Relaxed structures from a DFT study of these cases:
- a 2-atom Mn cluster on bare TiN(100)
- a single Mn adatom on bare TiN(100)
- a 3-atom Mn cluster on bare TiN(100)
- a 4-atom Mn cluster on bare TiN(100)
- a 5-atom Mn cluster on bare TiN(100)
- a 6-atom Mn cluster on bare TiN(100)

They can include metastable forms and reference structures, such as a clean host or a free molecule. Learned potentials proposed many of the starting structures, and made any amorphous part.

A slab (Mn4N52Ti52), relaxed in RPBE with the first 52 atoms held:
108
Lattice="10.77 0 0 0 10.77 0 0 0 24.9" pbc="T T F"
N 0 0 2
Ti 2.071 0.414 2
N 4.142 0.828 2
Ti 6.214 1.243 2
N 8.285 1.657 2
Ti 10.356 2.071 2
N 1.657 2.485 2
Ti 3.728 2.9 2
N 5.799 3.314 2
Ti 7.87 3.728 2
N 9.942 4.142 2
Ti 1.243 4.556 2
N 3.314 4.971 2
Ti 5.385 5.385 2
N 7.456 5.799 2
Ti 9.527 6.214 2
N 0.828 6.628 2
Ti 2.9 7.042 2
N 4.971 7.456 2
Ti 7.042 7.87 2
N 9.113 8.285 2
Ti 0.414 8.699 2
N 2.485 9.113 2
Ti 4.556 9.527 2
N 6.628 9.942 2
Ti 8.699 10.356 2
Ti 0 0 4.112
N 2.071 0.414 4.112
Ti 4.142 0.828 4.112
N 6.214 1.243 4.112
Ti 8.285 1.657 4.112
N 10.356 2.071 4.112
Ti 1.657 2.485 4.112
N 3.728 2.9 4.112
Ti 5.799 3.314 4.112
N 7.87 3.728 4.112
Ti 9.942 4.142 4.112
N 1.243 4.556 4.112
Ti 3.314 4.971 4.112
N 5.385 5.385 4.112
Ti 7.456 5.799 4.112
N 9.527 6.214 4.112
Ti 0.828 6.628 4.112
N 2.9 7.042 4.112
Ti 4.971 7.456 4.112
N 7.042 7.87 4.112
Ti 9.113 8.285 4.112
N 0.414 8.699 4.112
Ti 2.485 9.113 4.112
N 4.556 9.527 4.112
Ti 6.628 9.942 4.112
N 8.699 10.356 4.112
N 0.828 6.628 6.244
N 0 0.001 6.297
Ti 2.072 0.408 6.261
N 4.143 0.83 6.272
Ti 6.213 1.243 6.261
N 8.284 1.655 6.272
Ti 10.355 2.078 6.261
N 1.657 2.484 6.297
Ti 3.727 2.904 6.265
N 5.801 3.314 6.272
Ti 7.875 3.73 6.265
N 9.94 4.14 6.297
Ti 1.243 4.562 6.326
N 3.316 4.969 6.297
Ti 5.379 5.384 6.261
N 7.455 5.799 6.297
Ti 9.533 6.214 6.326
Ti 2.894 7.042 6.326
N 4.972 7.456 6.297
Ti 7.048 7.871 6.261
N 9.111 8.287 6.297
Ti 0.414 8.693 6.327
N 2.487 9.115 6.297
Ti 4.552 9.526 6.265
N 6.626 9.942 6.272
Ti 8.7 10.352 6.265
Ti 10.758 0.036 8.334
Ti 4.157 0.845 8.3
Ti 8.27 1.64 8.3
Ti 1.669 2.45 8.334
Ti 5.816 3.299 8.3
Ti 7.42 5.787 8.334
Ti 0.829 6.628 8.294
Ti 5.006 7.468 8.334
Ti 6.611 9.956 8.3
Ti 9.893 4.07 8.381
Ti 3.386 4.922 8.38
Ti 9.041 8.334 8.381
Ti 2.534 9.185 8.38
N 2.081 0.427 8.476
N 6.213 1.243 8.469
N 10.346 2.058 8.476
N 3.744 2.889 8.47
N 7.86 3.712 8.47
N 1.247 4.538 8.463
N 5.398 5.375 8.476
N 9.509 6.209 8.463
N 2.918 7.046 8.463
N 7.029 7.881 8.476
N 0.41 8.717 8.463
N 4.567 9.544 8.47
N 8.683 10.367 8.47
Mn 1.178 4.872 10.444
Mn 9.842 6.278 10.445
Mn 2.585 6.977 10.445
Mn 0.479 8.383 10.445

A slab (Mn4N52Ti52), relaxed in PBEsol with the first 52 atoms held:
108
Lattice="10.77 0 0 0 10.77 0 0 0 24.9" pbc="T T F"
N 0 0 2
Ti 2.071 0.414 2
N 4.142 0.828 2
Ti 6.214 1.243 2
N 8.285 1.657 2
Ti 10.356 2.071 2
N 1.657 2.485 2
Ti 3.728 2.9 2
N 5.799 3.314 2
Ti 7.87 3.728 2
N 9.942 4.142 2
Ti 1.243 4.556 2
N 3.314 4.971 2
Ti 5.385 5.385 2
N 7.456 5.799 2
Ti 9.527 6.214 2
N 0.828 6.628 2
Ti 2.9 7.042 2
N 4.971 7.456 2
Ti 7.042 7.87 2
N 9.113 8.285 2
Ti 0.414 8.699 2
N 2.485 9.113 2
Ti 4.556 9.527 2
N 6.628 9.942 2
Ti 8.699 10.356 2
Ti 0 0 4.112
N 2.071 0.414 4.112
Ti 4.142 0.828 4.112
N 6.214 1.243 4.112
Ti 8.285 1.657 4.112
N 10.356 2.071 4.112
Ti 1.657 2.485 4.112
N 3.728 2.9 4.112
Ti 5.799 3.314 4.112
N 7.87 3.728 4.112
Ti 9.942 4.142 4.112
N 1.243 4.556 4.112
Ti 3.314 4.971 4.112
N 5.385 5.385 4.112
Ti 7.456 5.799 4.112
N 9.527 6.214 4.112
Ti 0.828 6.628 4.112
N 2.9 7.042 4.112
Ti 4.971 7.456 4.112
N 7.042 7.87 4.112
Ti 9.113 8.285 4.112
N 0.414 8.699 4.112
Ti 2.485 9.113 4.112
N 4.556 9.527 4.112
Ti 6.628 9.942 4.112
N 8.699 10.356 4.112
N 0 0.003 6.232
Ti 2.07 0.414 6.199
N 4.144 0.83 6.216
Ti 6.213 1.243 6.191
N 8.283 1.655 6.216
Ti 10.357 2.072 6.199
N 1.657 2.482 6.232
Ti 3.724 2.903 6.202
N 5.799 3.313 6.216
Ti 7.87 3.73 6.198
N 9.936 4.134 6.238
Ti 1.244 4.554 6.238
N 3.319 4.967 6.234
Ti 5.38 5.387 6.201
N 7.452 5.797 6.232
Ti 9.524 6.212 6.238
N 0.828 6.628 6.158
Ti 2.903 7.044 6.238
N 4.975 7.458 6.232
Ti 7.047 7.868 6.201
N 9.108 8.288 6.234
Ti 0.413 8.702 6.239
N 2.491 9.121 6.238
Ti 4.557 9.525 6.198
N 6.628 9.943 6.216
Ti 8.703 10.352 6.202
Ti 10.756 0.044 8.222
Ti 4.159 0.851 8.198
Ti 8.268 1.634 8.198
Ti 1.671 2.441 8.222
Ti 5.815 3.299 8.198
Ti 7.409 5.784 8.222
Ti 0.829 6.628 8.155
Ti 5.018 7.471 8.222
Ti 6.612 9.957 8.198
N 6.213 1.243 8.347
Ti 9.88 4.05 8.264
N 1.24 4.532 8.329
Ti 3.398 4.916 8.259
N 9.504 6.201 8.328
N 2.923 7.055 8.328
Ti 9.029 8.34 8.259
N 0.417 8.723 8.329
Ti 2.547 9.205 8.264
N 2.084 0.425 8.364
N 10.343 2.06 8.364
N 3.741 2.892 8.363
N 7.859 3.71 8.355
N 5.393 5.376 8.369
N 7.034 7.879 8.369
N 4.568 9.545 8.355
N 8.686 10.363 8.363
Mn 1.124 5.061 10.103
Mn 10.035 6.296 10.102
Mn 2.391 6.96 10.102
Mn 0.532 8.194 10.103

A slab (Mn4N52Ti52, net moment 7 μB), relaxed in RPBE with the first 52 atoms held:
108
Lattice="10.77 0 0 0 10.77 0 0 0 24.9" pbc="T T F"
N 0 0 2
Ti 2.071 0.414 2
N 4.142 0.828 2
Ti 6.214 1.243 2
N 8.285 1.657 2
Ti 10.356 2.071 2
N 1.657 2.485 2
Ti 3.728 2.9 2
N 5.799 3.314 2
Ti 7.87 3.728 2
N 9.942 4.142 2
Ti 1.243 4.556 2
N 3.314 4.971 2
Ti 5.385 5.385 2
N 7.456 5.799 2
Ti 9.527 6.214 2
N 0.828 6.628 2
Ti 2.9 7.042 2
N 4.971 7.456 2
Ti 7.042 7.87 2
N 9.113 8.285 2
Ti 0.414 8.699 2
N 2.485 9.113 2
Ti 4.556 9.527 2
N 6.628 9.942 2
Ti 8.699 10.356 2
Ti 0 0 4.112
N 2.071 0.414 4.112
Ti 4.142 0.828 4.112
N 6.214 1.243 4.112
Ti 8.285 1.657 4.112
N 10.356 2.071 4.112
Ti 1.657 2.485 4.112
N 3.728 2.9 4.112
Ti 5.799 3.314 4.112
N 7.87 3.728 4.112
Ti 9.942 4.142 4.112
N 1.243 4.556 4.112
Ti 3.314 4.971 4.112
N 5.385 5.385 4.112
Ti 7.456 5.799 4.112
N 9.527 6.214 4.112
Ti 0.828 6.628 4.112
N 2.9 7.042 4.112
Ti 4.971 7.456 4.112
N 7.042 7.87 4.112
Ti 9.113 8.285 4.112
N 0.414 8.699 4.112
Ti 2.485 9.113 4.112
N 4.556 9.527 4.112
Ti 6.628 9.942 4.112
N 8.699 10.356 4.112
N 0.002 0.001 6.292
Ti 2.071 0.411 6.266
N 4.141 0.828 6.272
Ti 6.208 1.244 6.259
N 8.283 1.66 6.272
Ti 10.36 2.073 6.254
N 1.658 2.486 6.273
Ti 3.727 2.897 6.262
N 5.799 3.314 6.271
Ti 7.871 3.74 6.264
N 9.942 4.141 6.295
Ti 1.238 4.563 6.268
N 3.316 4.97 6.273
Ti 5.391 5.386 6.268
N 7.455 5.798 6.301
Ti 9.527 6.217 6.336
N 0.83 6.626 6.301
Ti 2.895 7.043 6.264
N 4.971 7.455 6.298
Ti 7.051 7.864 6.341
N 9.113 8.286 6.265
Ti 0.408 8.69 6.341
N 2.485 9.112 6.297
Ti 4.559 9.528 6.265
N 6.626 9.942 6.292
Ti 8.698 10.352 6.261
Ti 0.005 0.062 8.341
Ti 4.133 0.838 8.299
Ti 8.276 1.655 8.296
Ti 1.674 2.49 8.299
Ti 5.789 3.295 8.298
Ti 9.952 4.081 8.342
Ti 3.331 4.953 8.299
Ti 4.929 7.449 8.333
Ti 9.098 8.363 8.336
Ti 2.523 9.136 8.333
Ti 6.6 9.996 8.341
Ti 7.415 5.728 8.396
N 9.532 6.193 8.399
Ti 0.894 6.575 8.394
N 8.69 10.39 8.439
N 2.082 0.427 8.465
N 6.208 1.249 8.48
N 10.359 2.071 8.489
N 3.728 2.896 8.474
N 7.86 3.71 8.461
N 1.26 4.54 8.464
N 5.378 5.369 8.476
N 2.911 7.034 8.484
N 7.026 7.879 8.488
N 0.425 8.713 8.488
N 4.545 9.539 8.473
Mn 9.499 6.348 10.314
Mn 7.387 7.874 10.444
Mn 0.098 8.567 10.445
Mn 9.216 7.779 12.281

A slab (Mn4N52Ti52, net moment 4.2 μB), relaxed in PBEsol with the first 52 atoms held:
108
Lattice="10.77 0 0 0 10.77 0 0 0 24.9" pbc="T T F"
N 0 0 2
Ti 2.071 0.414 2
N 4.142 0.828 2
Ti 6.214 1.243 2
N 8.285 1.657 2
Ti 10.356 2.071 2
N 1.657 2.485 2
Ti 3.728 2.9 2
N 5.799 3.314 2
Ti 7.87 3.728 2
N 9.942 4.142 2
Ti 1.243 4.556 2
N 3.314 4.971 2
Ti 5.385 5.385 2
N 7.456 5.799 2
Ti 9.527 6.214 2
N 0.828 6.628 2
Ti 2.9 7.042 2
N 4.971 7.456 2
Ti 7.042 7.87 2
N 9.113 8.285 2
Ti 0.414 8.699 2
N 2.485 9.113 2
Ti 4.556 9.527 2
N 6.628 9.942 2
Ti 8.699 10.356 2
Ti 0 0 4.112
N 2.071 0.414 4.112
Ti 4.142 0.828 4.112
N 6.214 1.243 4.112
Ti 8.285 1.657 4.112
N 10.356 2.071 4.112
Ti 1.657 2.485 4.112
N 3.728 2.9 4.112
Ti 5.799 3.314 4.112
N 7.87 3.728 4.112
Ti 9.942 4.142 4.112
N 1.243 4.556 4.112
Ti 3.314 4.971 4.112
N 5.385 5.385 4.112
Ti 7.456 5.799 4.112
N 9.527 6.214 4.112
Ti 0.828 6.628 4.112
N 2.9 7.042 4.112
Ti 4.971 7.456 4.112
N 7.042 7.87 4.112
Ti 9.113 8.285 4.112
N 0.414 8.699 4.112
Ti 2.485 9.113 4.112
N 4.556 9.527 4.112
Ti 6.628 9.942 4.112
N 8.699 10.356 4.112
N 0.003 0.004 6.236
Ti 2.07 0.408 6.198
N 4.141 0.828 6.215
Ti 6.21 1.244 6.192
N 8.283 1.663 6.215
Ti 10.36 2.073 6.191
N 1.659 2.486 6.216
Ti 3.727 2.895 6.193
N 5.798 3.313 6.214
Ti 7.872 3.743 6.197
N 9.941 4.142 6.233
Ti 1.235 4.563 6.199
N 3.316 4.968 6.216
Ti 5.394 5.39 6.201
N 7.456 5.796 6.234
N 0.829 6.622 6.234
Ti 2.888 7.044 6.199
N 4.968 7.454 6.232
N 9.112 8.293 6.219
N 2.487 9.112 6.233
Ti 4.563 9.527 6.198
N 6.625 9.945 6.236
Ti 8.697 10.355 6.189
Ti 9.525 6.223 6.276
Ti 7.05 7.859 6.258
Ti 0.412 8.687 6.259
Ti 0.002 0.07 8.244
Ti 4.135 0.836 8.195
Ti 8.274 1.662 8.193
Ti 1.675 2.489 8.195
Ti 5.786 3.291 8.195
Ti 9.955 4.074 8.225
Ti 3.337 4.95 8.196
Ti 4.917 7.448 8.228
Ti 2.53 9.143 8.228
Ti 6.6 10.002 8.243
N 2.084 0.426 8.347
N 3.73 2.893 8.349
N 5.373 5.36 8.35
Ti 7.418 5.704 8.281
N 9.534 6.175 8.324
Ti 0.9 6.548 8.28
N 7.011 7.887 8.311
Ti 9.092 8.4 8.27
N 0.438 8.725 8.311
N 8.688 10.409 8.298
N 6.208 1.249 8.358
N 10.359 2.07 8.368
N 7.862 3.706 8.352
N 1.26 4.529 8.353
N 2.914 7.024 8.357
N 4.547 9.537 8.354
Mn 9.455 6.58 10.105
Mn 7.3 7.68 10.113
Mn 0.254 8.419 10.113
Mn 9.014 8.809 11.158

A slab (Mn5N52Ti52, net moment 5.4 μB), relaxed in r2SCAN+rVV10 with the first 52 atoms held:
109
Lattice="10.77 0 0 0 10.77 0 0 0 24.9" pbc="T T F"
N 0 0 2
Ti 2.071 0.414 2
N 4.142 0.828 2
Ti 6.214 1.243 2
N 8.285 1.657 2
Ti 10.356 2.071 2
N 1.657 2.485 2
Ti 3.728 2.9 2
N 5.799 3.314 2
Ti 7.87 3.728 2
N 9.942 4.142 2
Ti 1.243 4.556 2
N 3.314 4.971 2
Ti 5.385 5.385 2
N 7.456 5.799 2
Ti 9.527 6.214 2
N 0.828 6.628 2
Ti 2.9 7.042 2
N 4.971 7.456 2
Ti 7.042 7.87 2
N 9.113 8.285 2
Ti 0.414 8.699 2
N 2.485 9.113 2
Ti 4.556 9.527 2
N 6.628 9.942 2
Ti 8.699 10.356 2
Ti 0 0 4.112
N 2.071 0.414 4.112
Ti 4.142 0.828 4.112
N 6.214 1.243 4.112
Ti 8.285 1.657 4.112
N 10.356 2.071 4.112
Ti 1.657 2.485 4.112
N 3.728 2.9 4.112
Ti 5.799 3.314 4.112
N 7.87 3.728 4.112
Ti 9.942 4.142 4.112
N 1.243 4.556 4.112
Ti 3.314 4.971 4.112
N 5.385 5.385 4.112
Ti 7.456 5.799 4.112
N 9.527 6.214 4.112
Ti 0.828 6.628 4.112
N 2.9 7.042 4.112
Ti 4.971 7.456 4.112
N 7.042 7.87 4.112
Ti 9.113 8.285 4.112
N 0.414 8.699 4.112
Ti 2.485 9.113 4.112
N 4.556 9.527 4.112
Ti 6.628 9.942 4.112
N 8.699 10.356 4.112
N -0.001 0.001 6.22
Ti 6.217 1.243 6.216
Ti 3.721 2.89 6.215
N 5.798 3.313 6.235
Ti 7.88 3.725 6.22
Ti 1.237 4.551 6.217
N 3.315 4.969 6.233
Ti 5.388 5.382 6.209
N 0.829 6.625 6.247
Ti 2.893 7.048 6.217
N 4.973 7.456 6.234
Ti 7.049 7.873 6.213
N 9.111 8.285 6.248
Ti 4.549 9.532 6.213
Ti 2.062 0.412 6.278
N 4.141 0.827 6.257
N 8.284 1.658 6.261
Ti 10.357 2.078 6.282
N 1.658 2.485 6.262
N 9.942 4.146 6.267
N 7.457 5.798 6.251
Ti 9.537 6.219 6.287
Ti 0.415 8.695 6.273
N 2.487 9.113 6.259
N 6.627 9.944 6.253
Ti 8.709 10.359 6.276
Ti 5.786 3.319 8.232
Ti 3.339 4.975 8.23
Ti 4.982 7.449 8.231
Ti 0.002 0.004 8.253
Ti 4.169 0.839 8.271
Ti 8.215 1.69 8.316
Ti 1.706 2.542 8.322
Ti 9.935 4.156 8.308
Ti 7.409 5.78 8.257
Ti 0.905 6.593 8.295
Ti 9.049 8.266 8.303
N 0.424 8.688 8.315
Ti 2.557 9.08 8.316
Ti 6.588 9.934 8.262
N 2.079 0.411 8.381
N 6.198 1.252 8.385
N 10.349 2.094 8.36
N 3.739 2.911 8.375
N 7.843 3.73 8.358
N 1.277 4.564 8.357
N 5.388 5.383 8.383
N 9.511 6.21 8.415
N 2.927 7.032 8.374
N 7.021 7.864 8.365
N 4.569 9.52 8.384
N 8.684 10.348 8.392
Mn 0.372 8.725 10.318
Mn 1.733 0.331 10.427
Mn 10.376 2.015 10.394
Mn 9.055 10.407 10.437
Mn 9.787 6.372 10.458

A slab (Mn5N52Ti52, net moment 11.7 μB), relaxed in r2SCAN+rVV10 with the first 52 atoms held:
109
Lattice="10.77 0 0 0 10.77 0 0 0 24.9" pbc="T T F"
N 0 0 2
Ti 2.071 0.414 2
N 4.142 0.828 2
Ti 6.214 1.243 2
N 8.285 1.657 2
Ti 10.356 2.071 2
N 1.657 2.485 2
Ti 3.728 2.9 2
N 5.799 3.314 2
Ti 7.87 3.728 2
N 9.942 4.142 2
Ti 1.243 4.556 2
N 3.314 4.971 2
Ti 5.385 5.385 2
N 7.456 5.799 2
Ti 9.527 6.214 2
N 0.828 6.628 2
Ti 2.9 7.042 2
N 4.971 7.456 2
Ti 7.042 7.87 2
N 9.113 8.285 2
Ti 0.414 8.699 2
N 2.485 9.113 2
Ti 4.556 9.527 2
N 6.628 9.942 2
Ti 8.699 10.356 2
Ti 0 0 4.112
N 2.071 0.414 4.112
Ti 4.142 0.828 4.112
N 6.214 1.243 4.112
Ti 8.285 1.657 4.112
N 10.356 2.071 4.112
Ti 1.657 2.485 4.112
N 3.728 2.9 4.112
Ti 5.799 3.314 4.112
N 7.87 3.728 4.112
Ti 9.942 4.142 4.112
N 1.243 4.556 4.112
Ti 3.314 4.971 4.112
N 5.385 5.385 4.112
Ti 7.456 5.799 4.112
N 9.527 6.214 4.112
Ti 0.828 6.628 4.112
N 2.9 7.042 4.112
Ti 4.971 7.456 4.112
N 7.042 7.87 4.112
Ti 9.113 8.285 4.112
N 0.414 8.699 4.112
Ti 2.485 9.113 4.112
N 4.556 9.527 4.112
Ti 6.628 9.942 4.112
N 8.699 10.356 4.112
Ti 2.062 0.415 6.214
N 8.285 1.657 6.213
Ti 3.737 2.899 6.214
Ti 1.236 4.553 6.219
N 3.312 4.971 6.233
Ti 5.389 5.378 6.219
Ti 9.527 6.204 6.214
N 0.829 6.63 6.233
Ti 2.9 7.042 6.215
N 4.97 7.454 6.233
Ti 7.042 7.88 6.214
Ti 0.41 8.706 6.219
N 2.487 9.113 6.234
Ti 4.564 9.531 6.219
N 4.141 0.828 6.257
Ti 6.221 1.244 6.278
Ti 10.348 2.07 6.278
N 1.659 2.486 6.257
N 5.799 3.315 6.262
Ti 7.872 3.721 6.277
N 9.943 4.142 6.262
N 7.456 5.801 6.257
N 9.113 8.283 6.257
N 6.627 9.942 6.262
Ti 8.698 10.363 6.278
N 0 10.769 6.262
Ti 3.3 4.987 8.231
Ti 0.845 6.642 8.231
Ti 4.955 7.442 8.231
Ti 2.5 9.097 8.232
Ti 4.1 0.812 8.266
N 6.191 1.238 8.341
Ti 8.285 1.657 8.255
N 10.379 2.075 8.341
Ti 1.7 2.502 8.266
Ti 5.734 3.359 8.332
N 7.866 3.751 8.34
Ti 9.986 4.208 8.332
Ti 7.44 5.842 8.266
Ti 9.13 8.242 8.266
Ti 6.583 9.876 8.332
N 8.703 10.333 8.34
Ti 0.066 10.725 8.332
N 2.086 0.402 8.384
N 3.713 2.911 8.384
N 1.256 4.575 8.377
N 5.366 5.398 8.377
N 9.539 6.228 8.384
N 2.9 7.042 8.382
N 7.03 7.855 8.384
N 0.433 8.686 8.377
N 4.543 9.508 8.376
Mn 6.377 1.273 10.312
Mn 10.194 2.04 10.313
Mn 7.903 3.561 10.311
Mn 8.669 10.521 10.311
Mn 8.285 1.655 12.062

A slab (Mn5N52Ti52, net moment 2.8 μB), relaxed in r2SCAN+rVV10 with the first 52 atoms held:
109
Lattice="10.77 0 0 0 10.77 0 0 0 24.9" pbc="T T F"
N 0 0 2
Ti 2.071 0.414 2
N 4.142 0.828 2
Ti 6.214 1.243 2
N 8.285 1.657 2
Ti 10.356 2.071 2
N 1.657 2.485 2
Ti 3.728 2.9 2
N 5.799 3.314 2
Ti 7.87 3.728 2
N 9.942 4.142 2
Ti 1.243 4.556 2
N 3.314 4.971 2
Ti 5.385 5.385 2
N 7.456 5.799 2
Ti 9.527 6.214 2
N 0.828 6.628 2
Ti 2.9 7.042 2
N 4.971 7.456 2
Ti 7.042 7.87 2
N 9.113 8.285 2
Ti 0.414 8.699 2
N 2.485 9.113 2
Ti 4.556 9.527 2
N 6.628 9.942 2
Ti 8.699 10.356 2
Ti 0 0 4.112
N 2.071 0.414 4.112
Ti 4.142 0.828 4.112
N 6.214 1.243 4.112
Ti 8.285 1.657 4.112
N 10.356 2.071 4.112
Ti 1.657 2.485 4.112
N 3.728 2.9 4.112
Ti 5.799 3.314 4.112
N 7.87 3.728 4.112
Ti 9.942 4.142 4.112
N 1.243 4.556 4.112
Ti 3.314 4.971 4.112
N 5.385 5.385 4.112
Ti 7.456 5.799 4.112
N 9.527 6.214 4.112
Ti 0.828 6.628 4.112
N 2.9 7.042 4.112
Ti 4.971 7.456 4.112
N 7.042 7.87 4.112
Ti 9.113 8.285 4.112
N 0.414 8.699 4.112
Ti 2.485 9.113 4.112
N 4.556 9.527 4.112
Ti 6.628 9.942 4.112
N 8.699 10.356 4.112
N 0 -0.001 6.233
Ti 2.075 0.416 6.215
Ti 10.347 2.069 6.216
N 1.656 2.485 6.249
N 5.8 3.314 6.205
Ti 1.251 4.557 6.21
Ti 9.52 6.213 6.218
N 0.826 6.629 6.233
Ti 2.902 7.036 6.218
Ti 7.042 7.863 6.214
N 9.112 8.287 6.234
Ti 0.413 8.7 6.214
N 2.485 9.11 6.233
Ti 4.557 9.536 6.216
Ti 8.695 10.36 6.219
N 4.141 0.827 6.256
Ti 6.215 1.253 6.281
N 8.285 1.654 6.261
Ti 3.736 2.9 6.283
Ti 7.862 3.728 6.267
N 9.943 4.143 6.25
N 3.314 4.973 6.255
Ti 5.389 5.376 6.282
N 7.456 5.801 6.261
N 4.971 7.457 6.257
N 6.627 9.941 6.258
Ti 5.808 3.315 8.241
Ti 0.81 6.643 8.231
Ti 9.127 8.301 8.233
Ti 2.469 9.094 8.232
Ti 0.016 10.755 8.232
Ti 4.088 0.75 8.305
Ti 8.354 1.607 8.329
Ti 1.612 2.47 8.255
N 7.897 3.734 8.324
Ti 9.987 4.158 8.254
Ti 3.235 5.022 8.304
Ti 7.501 5.871 8.328
Ti 4.956 7.497 8.265
Ti 6.64 9.902 8.266
N 2.058 0.397 8.382
N 6.215 1.224 8.375
N 10.369 2.06 8.379
N 3.706 2.894 8.368
N 1.229 4.566 8.388
N 5.379 5.402 8.376
N 9.538 6.231 8.375
N 2.88 7.054 8.374
N 7.051 7.884 8.388
N 0.413 8.698 8.38
N 4.543 9.51 8.383
N 8.714 10.345 8.381
Mn 6.113 1.529 10.324
Mn 7.742 3.702 10.29
Mn 5.402 5.082 10.324
Mn 3.879 2.93 10.352
Mn 6.021 3.357 12.163

A slab (Mn5N52Ti52, net moment 4.5 μB), relaxed in RPBE with the first 52 atoms held:
109
Lattice="10.77 0 0 0 10.77 0 0 0 24.9" pbc="T T F"
N 0 0 2
Ti 2.071 0.414 2
N 4.142 0.828 2
Ti 6.214 1.243 2
N 8.285 1.657 2
Ti 10.356 2.071 2
N 1.657 2.485 2
Ti 3.728 2.9 2
N 5.799 3.314 2
Ti 7.87 3.728 2
N 9.942 4.142 2
Ti 1.243 4.556 2
N 3.314 4.971 2
Ti 5.385 5.385 2
N 7.456 5.799 2
Ti 9.527 6.214 2
N 0.828 6.628 2
Ti 2.9 7.042 2
N 4.971 7.456 2
Ti 7.042 7.87 2
N 9.113 8.285 2
Ti 0.414 8.699 2
N 2.485 9.113 2
Ti 4.556 9.527 2
N 6.628 9.942 2
Ti 8.699 10.356 2
Ti 0 0 4.112
N 2.071 0.414 4.112
Ti 4.142 0.828 4.112
N 6.214 1.243 4.112
Ti 8.285 1.657 4.112
N 10.356 2.071 4.112
Ti 1.657 2.485 4.112
N 3.728 2.9 4.112
Ti 5.799 3.314 4.112
N 7.87 3.728 4.112
Ti 9.942 4.142 4.112
N 1.243 4.556 4.112
Ti 3.314 4.971 4.112
N 5.385 5.385 4.112
Ti 7.456 5.799 4.112
N 9.527 6.214 4.112
Ti 0.828 6.628 4.112
N 2.9 7.042 4.112
Ti 4.971 7.456 4.112
N 7.042 7.87 4.112
Ti 9.113 8.285 4.112
N 0.414 8.699 4.112
Ti 2.485 9.113 4.112
N 4.556 9.527 4.112
Ti 6.628 9.942 4.112
N 8.699 10.356 4.112
N -0.001 0.002 6.239
Ti 2.063 0.409 6.326
N 4.14 0.827 6.295
Ti 6.216 1.245 6.265
N 8.282 1.66 6.301
Ti 10.356 2.077 6.326
N 1.66 2.487 6.301
Ti 3.725 2.892 6.26
N 5.799 3.314 6.271
Ti 7.876 3.727 6.266
N 9.942 4.146 6.313
Ti 1.239 4.553 6.261
N 3.315 4.969 6.27
Ti 5.388 5.382 6.252
N 7.458 5.8 6.287
Ti 9.536 6.225 6.329
N 0.83 6.623 6.288
Ti 2.891 7.048 6.261
N 4.971 7.456 6.268
Ti 7.047 7.872 6.255
N 9.109 8.284 6.278
Ti 0.414 8.694 6.313
N 2.49 9.112 6.294
Ti 4.553 9.532 6.259
N 6.628 9.944 6.288
Ti 8.708 10.358 6.316
Ti 10.767 0.018 8.294
Ti 4.175 0.842 8.33
Ti 5.784 3.323 8.299
Ti 3.341 4.976 8.296
Ti 7.413 5.781 8.32
Ti 4.985 7.445 8.293
Ti 6.583 9.937 8.321
Ti 8.206 1.695 8.377
N 10.347 2.098 8.447
Ti 1.712 2.545 8.376
Ti 9.933 4.16 8.376
Ti 0.904 6.574 8.374
Ti 9.022 8.265 8.362
N 0.427 8.685 8.362
Ti 2.576 9.074 8.377
N 2.086 0.413 8.541
N 6.199 1.252 8.485
N 3.74 2.909 8.472
N 7.845 3.735 8.46
N 1.274 4.56 8.457
N 5.387 5.383 8.471
N 9.51 6.207 8.54
N 2.927 7.029 8.464
N 7.014 7.866 8.451
N 4.57 9.521 8.481
N 8.679 10.349 8.542
Mn 0.341 8.777 10.232
Mn 10.38 1.907 10.434
Mn 1.51 0.203 10.464
Mn 9.297 10.342 10.482
Mn 9.829 6.66 10.571
